Relaxed structures: Pnma MoO3(100) on R-3m RbSmS2(11-20)

7 cells of MoO3(100) on 2 of RbSmS2(11-20), with [01-2] along [2-201]; the film is strained by +4.9% and +3.6% in the plane and −5.1% along its normal. The learned potential PET-MAD placed the film on the substrate, for up to three pairs of terminations. DFT then relaxed up to 6 Å on each side of the interface, with the rest of the substrate held and the rest of the film rigid, and the same atoms of each slab alone.

The interface (42 Mo, 126 O, 18 Rb, 36 S and 18 Sm atoms), relaxed in r2SCAN+rVV10:
240
Lattice="-4.7785 7.6324 0 -9.557 -7.6324 0 0 0 50.4" pbc="T T F"
Rb -7.168 0.002 6.514
Rb -0.001 0.002 6.514
S -6.962 -5.202 6.77
S -9.759 -2.425 6.773
S -4.573 2.43 6.77
S -7.37 5.207 6.773
Sm -11.945 -3.813 7.183
Sm -4.777 -3.813 7.183
Sm -8.361 -3.814 8.654
Rb -10.751 0.001 8.722
Rb -3.584 0.001 8.722
Sm -5.972 3.819 8.654
S -6.03 -2.261 8.85
S -3.641 5.372 8.85
S -10.695 -5.368 8.851
S -8.306 2.264 8.851
S -7.154 -5.25 10.816
S -9.57 -2.382 10.817
Rb -14.331 0 10.845
Rb -7.164 0 10.845
S -4.764 2.382 10.816
S -7.181 5.251 10.817
Sm -11.945 -3.815 10.907
Sm -4.778 -3.815 10.907
S -10.752 -5.322 12.821
Sm -8.362 -3.816 12.821
S -5.973 -2.31 12.821
Rb -10.752 0 12.821
Rb -3.584 0 12.821
S -8.362 2.31 12.821
Sm -5.973 3.816 12.821
S -3.584 5.322 12.821
S -7.168 -5.322 14.89
Sm -4.778 -3.816 14.89
S -9.557 -2.31 14.89
Rb -7.168 0 14.89
Rb 0 0 14.89
S -4.779 2.31 14.89
Sm -2.389 3.816 14.89
S -7.168 5.322 14.89
S -10.752 -5.322 16.959
Sm -8.362 -3.816 16.959
S -5.973 -2.31 16.959
Rb -10.752 0 16.959
Rb -3.584 0 16.959
S -8.362 2.31 16.959
Sm -5.973 3.816 16.959
S -3.584 5.322 16.959
S -7.162 -5.322 18.992
Sm -11.958 -3.787 18.977
S -9.561 -2.304 18.989
Rb -7.143 -0.024 19.043
Rb -0.016 0.026 19.035
S -4.762 2.319 18.994
Sm -9.54 3.793 18.973
S -7.176 5.32 18.992
S -8.301 2.216 21.02
S -3.635 5.429 21.041
S -10.785 -5.315 21.075
Sm -8.359 -3.809 21.107
S -5.929 -2.314 21.074
Rb -3.575 0.002 21.111
Sm -5.968 3.818 21.133
Rb -10.74 0.007 21.184
Sm -11.987 -3.741 22.904
Sm -9.505 3.73 22.887
S -7.077 -5.237 23.033
S -9.656 -2.379 23.021
S -4.645 2.385 23.065
S -7.295 5.249 23.074
Rb -0.414 0.2 23.535
Rb -6.537 -0.286 23.672
O -5.514 -3.127 25.042
O -4.617 5.495 25.049
O -11.162 -4.458 25.066
O -8.889 -0.774 25.148
O -3.566 -0.037 25.06
O -12.532 0.733 25.144
O -7.246 2.105 25.107
Mo -5.416 -3.392 26.746
Mo -3.292 -0.177 26.712
O -5.326 1.125 26.745
Mo -6.777 2.06 26.734
Mo -4.636 5.267 26.724
O -9.39 -5.482 26.817
Mo -10.826 -4.531 26.756
O -7.309 -2.151 26.828
Mo -8.786 -1.221 26.767
O -1.812 -1.083 26.775
Mo -12.163 0.896 26.78
O -10.7 -0.01 26.94
O -8.749 3.318 26.904
O -3.215 4.309 26.945
O -6.645 -4.904 27.093
O -10.035 -2.756 27.109
O -5.963 3.838 27.118
O -4.572 -1.61 27.193
O -2.538 1.603 27.188
O -13.444 -0.61 27.261
O -7.977 0.562 27.279
O -11.177 -4.308 28.877
O -5.758 -3.177 28.88
O -9.15 -1.013 28.916
O -3.705 0.091 28.898
O -12.586 1.17 28.897
O -7.116 2.29 28.894
O -5.068 5.52 28.917
O -8.459 -3.754 29.197
O -11.862 -1.596 29.215
O -6.418 -0.459 29.233
O -0.981 0.604 29.221
O -9.856 1.726 29.218
O -4.373 2.801 29.206
O -7.784 4.992 29.217
Mo -7.006 -4.683 29.375
Mo -10.407 -2.504 29.375
Mo -4.971 -1.384 29.376
Mo -13.869 -0.323 29.376
Mo -8.396 0.803 29.376
Mo -2.932 1.862 29.373
Mo -6.335 4.065 29.378
O -6.799 -4.805 31.028
O -10.212 -2.624 31.028
O -4.751 -1.534 31.028
O -13.625 -0.444 31.028
O -8.164 0.647 31.028
O -2.703 1.737 31.028
O -6.116 3.918 31.028
O -9.542 -5.342 31.516
O -7.494 -2.071 31.516
O -2.033 -0.98 31.516
O -10.907 0.11 31.516
O -5.446 1.2 31.516
O -8.859 3.381 31.516
O -3.398 4.471 31.516
Mo -9.749 -5.211 33.174
Mo -7.701 -1.94 33.174
Mo -2.24 -0.85 33.174
Mo -11.114 0.241 33.174
Mo -5.653 1.331 33.174
Mo -9.067 3.512 33.174
Mo -3.605 4.602 33.174
O -11.175 -4.247 33.335
O -5.714 -3.157 33.335
O -9.128 -0.976 33.335
O -3.666 0.114 33.335
O -12.541 1.204 33.335
O -7.08 2.295 33.335
O -5.032 5.566 33.335
O -8.452 -3.723 33.636
O -11.865 -1.542 33.636
O -6.404 -0.452 33.636
O -0.943 0.639 33.636
O -9.817 1.729 33.636
O -4.356 2.819 33.636
O -7.769 5 33.636
O -9.378 -5.418 35.367
O -7.33 -2.147 35.367
O -1.869 -1.057 35.367
O -10.743 0.034 35.367
O -5.282 1.124 35.367
O -8.695 3.305 35.367
O -3.234 4.395 35.367
O -6.651 -4.892 35.669
O -10.065 -2.711 35.669
O -4.603 -1.621 35.669
O -13.478 -0.53 35.669
O -8.017 0.56 35.669
O -2.556 1.65 35.669
O -5.969 3.831 35.669
Mo -8.085 -3.94 35.825
Mo -11.498 -1.759 35.825
Mo -6.037 -0.669 35.825
Mo -0.576 0.422 35.825
Mo -9.451 1.512 35.825
Mo -3.989 2.602 35.825
Mo -7.403 4.783 35.825
O -8.29 -3.81 37.484
O -11.703 -1.629 37.484
O -6.242 -0.539 37.484
O -0.781 0.552 37.484
O -9.655 1.642 37.484
O -4.194 2.732 37.484
O -7.607 4.913 37.484
O -11.034 -4.348 37.984
O -5.573 -3.258 37.984
O -8.986 -1.077 37.984
O -3.525 0.013 37.984
O -12.399 1.103 37.984
O -6.938 2.193 37.984
O -4.89 5.465 37.984
Mo -10.822 -4.483 39.641
Mo -5.36 -3.392 39.641
Mo -8.774 -1.212 39.641
Mo -3.313 -0.121 39.641
Mo -12.187 0.969 39.641
Mo -6.726 2.059 39.641
Mo -4.678 5.33 39.641
O -9.374 -5.406 39.799
O -7.326 -2.135 39.799
O -1.865 -1.045 39.799
O -10.739 0.046 39.799
O -5.278 1.136 39.799
O -8.691 3.317 39.799
O -3.23 4.407 39.799
O -6.64 -4.868 40.1
O -10.054 -2.687 40.1
O -4.592 -1.597 40.1
O -13.467 -0.506 40.1
O -8.006 0.584 40.1
O -2.544 1.675 40.1
O -5.958 3.855 40.1
O -11.184 -4.258 41.844
O -5.723 -3.168 41.844
O -9.136 -0.987 41.844
O -3.675 0.103 41.844
O -12.549 1.193 41.844
O -7.088 2.284 41.844
O -5.04 5.555 41.844
O -8.458 -3.718 42.17
O -11.872 -1.538 42.17
O -6.41 -0.448 42.17
O -0.949 0.643 42.17
O -9.824 1.733 42.17
O -4.363 2.824 42.17
O -7.776 5.004 42.17
Mo -7.01 -4.652 42.313
Mo -10.423 -2.471 42.313
Mo -4.962 -1.381 42.313
Mo -13.836 -0.291 42.313
Mo -8.375 0.8 42.313
Mo -2.914 1.89 42.313
Mo -6.327 4.071 42.313
O -6.776 -4.779 43.959
O -10.189 -2.598 43.959
O -4.728 -1.508 43.959
O -13.602 -0.418 43.959
O -8.141 0.673 43.959
O -2.68 1.763 43.959
O -6.093 3.944 43.959

The strained slab of Pnma MoO3(100) alone (42 Mo and 126 O atoms), relaxed in r2SCAN+rVV10:
168
Lattice="-4.7785 7.6324 0 -9.557 -7.6324 0 0 0 32" pbc="T T F"
O -11.029 -4.378 6.591
O -5.564 -3.291 6.59
O -8.981 -1.107 6.591
O -3.519 -0.019 6.59
O -12.392 1.072 6.59
O -6.928 2.161 6.587
O -4.883 5.432 6.59
Mo -10.807 -4.517 8.238
Mo -5.346 -3.427 8.237
Mo -8.759 -1.246 8.238
Mo -3.298 -0.156 8.237
Mo -12.172 0.935 8.237
Mo -6.711 2.025 8.235
Mo -4.663 5.296 8.237
O -9.355 -5.44 8.386
O -7.307 -2.169 8.386
O -1.846 -1.079 8.383
O -10.72 0.012 8.383
O -5.258 1.102 8.38
O -8.672 3.283 8.384
O -3.21 4.374 8.383
O -6.627 -4.9 8.698
O -10.04 -2.719 8.697
O -4.579 -1.629 8.698
O -13.454 -0.539 8.697
O -7.992 0.552 8.698
O -2.531 1.642 8.698
O -5.944 3.822 8.698
O -11.193 -4.274 10.435
O -5.733 -3.184 10.434
O -9.145 -1.004 10.435
O -3.684 0.087 10.435
O -12.56 1.178 10.434
O -7.097 2.267 10.434
O -5.05 5.539 10.434
O -8.463 -3.736 10.737
O -11.876 -1.555 10.737
O -6.415 -0.465 10.737
O -0.953 0.626 10.737
O -9.828 1.717 10.737
O -4.367 2.806 10.737
O -7.78 4.988 10.737
Mo -7.015 -4.656 10.893
Mo -10.428 -2.476 10.893
Mo -4.967 -1.385 10.893
Mo -13.842 -0.295 10.893
Mo -8.38 0.796 10.893
Mo -2.919 1.885 10.893
Mo -6.333 4.066 10.893
O -6.797 -4.793 12.546
O -10.21 -2.612 12.546
O -4.749 -1.522 12.546
O -13.623 -0.432 12.546
O -8.162 0.659 12.546
O -2.701 1.749 12.546
O -6.114 3.93 12.546
O -9.539 -5.33 13.035
O -7.491 -2.059 13.035
O -2.03 -0.968 13.035
O -10.905 0.122 13.035
O -5.444 1.212 13.035
O -8.857 3.393 13.035
O -3.396 4.483 13.035
Mo -9.747 -5.199 14.692
Mo -7.699 -1.928 14.692
Mo -2.238 -0.838 14.692
Mo -11.112 0.253 14.692
Mo -5.651 1.343 14.692
Mo -9.064 3.524 14.692
Mo -3.603 4.614 14.692
O -11.173 -4.235 14.854
O -5.712 -3.145 14.854
O -9.125 -0.964 14.854
O -3.664 0.126 14.854
O -12.538 1.216 14.854
O -7.077 2.307 14.854
O -5.029 5.578 14.854
O -8.45 -3.711 15.154
O -11.863 -1.53 15.154
O -6.402 -0.44 15.154
O -0.941 0.651 15.154
O -9.815 1.741 15.154
O -4.354 2.831 15.154
O -7.767 5.012 15.154
O -9.376 -5.406 16.886
O -7.328 -2.135 16.886
O -1.867 -1.045 16.886
O -10.741 0.046 16.886
O -5.28 1.136 16.886
O -8.693 3.317 16.886
O -3.232 4.407 16.886
O -6.649 -4.88 17.188
O -10.062 -2.699 17.188
O -4.601 -1.609 17.188
O -13.475 -0.519 17.188
O -8.014 0.572 17.188
O -2.553 1.662 17.188
O -5.966 3.843 17.188
Mo -8.083 -3.928 17.344
Mo -11.496 -1.747 17.344
Mo -6.035 -0.657 17.344
Mo -0.574 0.433 17.344
Mo -9.448 1.524 17.344
Mo -3.987 2.614 17.344
Mo -7.4 4.795 17.344
O -8.287 -3.798 19.003
O -11.701 -1.617 19.003
O -6.24 -0.527 19.003
O -0.778 0.564 19.003
O -9.653 1.654 19.003
O -4.192 2.744 19.003
O -7.605 4.925 19.003
O -11.031 -4.337 19.503
O -5.57 -3.246 19.503
O -8.983 -1.066 19.503
O -3.522 0.025 19.503
O -12.397 1.115 19.503
O -6.936 2.205 19.503
O -4.888 5.476 19.503
Mo -10.819 -4.471 21.16
Mo -5.358 -3.38 21.16
Mo -8.771 -1.2 21.16
Mo -3.31 -0.109 21.16
Mo -12.185 0.981 21.16
Mo -6.723 2.071 21.16
Mo -4.676 5.342 21.16
O -9.371 -5.394 21.318
O -7.323 -2.123 21.318
O -1.862 -1.033 21.318
O -10.736 0.057 21.318
O -5.275 1.148 21.318
O -8.689 3.329 21.318
O -3.228 4.419 21.318
O -6.638 -4.856 21.618
O -10.051 -2.675 21.618
O -4.59 -1.585 21.618
O -13.464 -0.494 21.618
O -8.003 0.596 21.618
O -2.542 1.686 21.618
O -5.955 3.867 21.618
O -11.181 -4.247 23.363
O -5.72 -3.156 23.363
O -9.133 -0.975 23.363
O -3.672 0.115 23.363
O -12.547 1.205 23.363
O -7.086 2.295 23.363
O -5.038 5.566 23.363
O -8.456 -3.707 23.689
O -11.869 -1.526 23.689
O -6.408 -0.436 23.689
O -0.947 0.655 23.689
O -9.821 1.745 23.689
O -4.36 2.835 23.689
O -7.773 5.016 23.689
Mo -7.008 -4.64 23.832
Mo -10.421 -2.459 23.832
Mo -4.96 -1.369 23.832
Mo -13.834 -0.279 23.832
Mo -8.373 0.812 23.832
Mo -2.912 1.902 23.832
Mo -6.325 4.083 23.832
O -6.773 -4.767 25.477
O -10.187 -2.587 25.477
O -4.726 -1.496 25.477
O -13.6 -0.406 25.477
O -8.139 0.684 25.477
O -2.678 1.775 25.477
O -6.091 3.956 25.477
